Relaxed structures: R-3m Sb2Te2Se(0001) on Fm-3m PbSe(111)

2 cells of Sb2Te2Se(0001) on 2 of PbSe(111), with [1-210] along [1-10]; the film is strained by +3.5% and +3.5% in the plane and −3.9% along its normal. The learned potential PET-MAD placed the film on the substrate, for up to three pairs of terminations. DFT then relaxed up to 6 Å on each side of the interface, with the rest of the substrate held and the rest of the film rigid, and the same atoms of each slab alone.

The interface (14 Pb, 12 Sb, 20 Se and 12 Te atoms), relaxed in r2SCAN+rVV10:
58
Lattice="-2.1726 3.763 0 -6.5178 -3.763 0 0 0 67.2" pbc="T T F"
Pb -4.45 2.447 7.171
Se -2.262 1.203 8.547
Se -4.281 -2.464 8.666
Pb -4.404 -0.027 10.346
Pb -2.183 3.751 10.483
Se -6.569 -1.284 12.172
Se -2.119 -1.221 12.239
Pb -4.345 -2.509 13.982
Pb -2.173 1.254 13.982
Se -4.345 0 15.756
Se 0 0 15.756
Pb -6.518 -1.254 17.529
Pb -2.173 -1.254 17.529
Se -4.345 -2.509 19.303
Se -2.173 1.254 19.303
Pb -4.345 0 21.077
Pb 0 0 21.077
Se -6.518 -1.254 22.851
Se -2.173 -1.254 22.851
Pb -4.345 -2.509 24.625
Pb -2.173 1.254 24.625
Se -6.498 -3.752 26.411
Se -4.381 -0.021 26.375
Pb -6.51 -1.251 28.094
Pb -2.103 -1.214 28.252
Se -2.181 1.25 29.935
Se -4.346 -2.51 29.972
Pb -4.266 0.046 31.291
Te -6.568 -1.283 33.666
Te -2.15 -1.241 33.728
Sb -4.373 -2.524 35.341
Sb -2.168 1.257 35.417
Se -4.375 -0.018 37.093
Se -0.008 -0.005 37.106
Sb -6.545 -1.269 38.828
Sb -2.2 -1.269 38.828
Te -4.369 -2.523 40.498
Te -2.197 1.24 40.498
Te -4.37 -0.017 43.486
Te -2.197 3.746 43.486
Sb -6.54 -1.274 45.155
Sb -4.368 2.49 45.155
Se -6.545 1.236 46.864
Se -2.2 1.236 46.864
Sb -4.372 -0.015 48.573
Sb -0.027 -0.015 48.573
Te -6.542 -1.269 50.244
Te -2.197 -1.269 50.244
Te -6.543 1.237 53.231
Te -2.197 1.237 53.231
Sb -4.368 -0.019 54.9
Sb -2.195 3.744 54.9
Se -6.55 -1.275 56.623
Se -4.378 2.488 56.623
Sb -4.372 -2.524 58.355
Sb -2.2 1.239 58.355
Te -4.371 -0.017 60.014
Te -2.198 3.745 60.014

The strained slab of R-3m Sb2Te2Se(0001) alone (12 Sb, 6 Se and 12 Te atoms), relaxed in r2SCAN+rVV10:
30
Lattice="-2.1726 3.763 0 -6.5178 -3.763 0 0 0 40.32" pbc="T T F"
Te -6.534 -1.266 7.003
Te -4.361 2.498 7.003
Sb -4.357 -2.516 8.672
Sb -2.185 1.247 8.672
Se -4.365 -0.014 10.394
Se -2.192 3.749 10.394
Sb -6.541 -1.27 12.123
Sb -4.368 2.493 12.123
Te -6.538 1.239 13.794
Te -2.193 1.239 13.794
Te -4.366 -0.018 16.781
Te -2.193 3.745 16.781
Sb -6.536 -1.274 18.45
Sb -4.364 2.489 18.45
Se -6.541 1.236 20.159
Se -2.196 1.236 20.159
Sb -4.368 -0.015 21.868
Sb -2.196 3.748 21.868
Te -6.538 -1.269 23.539
Te -4.365 2.494 23.539
Te -6.539 1.237 26.526
Te -2.193 1.237 26.526
Sb -4.364 -0.02 28.195
Sb -2.191 3.743 28.195
Se -6.546 -1.276 29.918
Se -4.374 2.487 29.918
Sb -6.541 1.238 31.651
Sb -2.196 1.238 31.651
Te -4.367 -0.018 33.309
Te -2.194 3.745 33.309
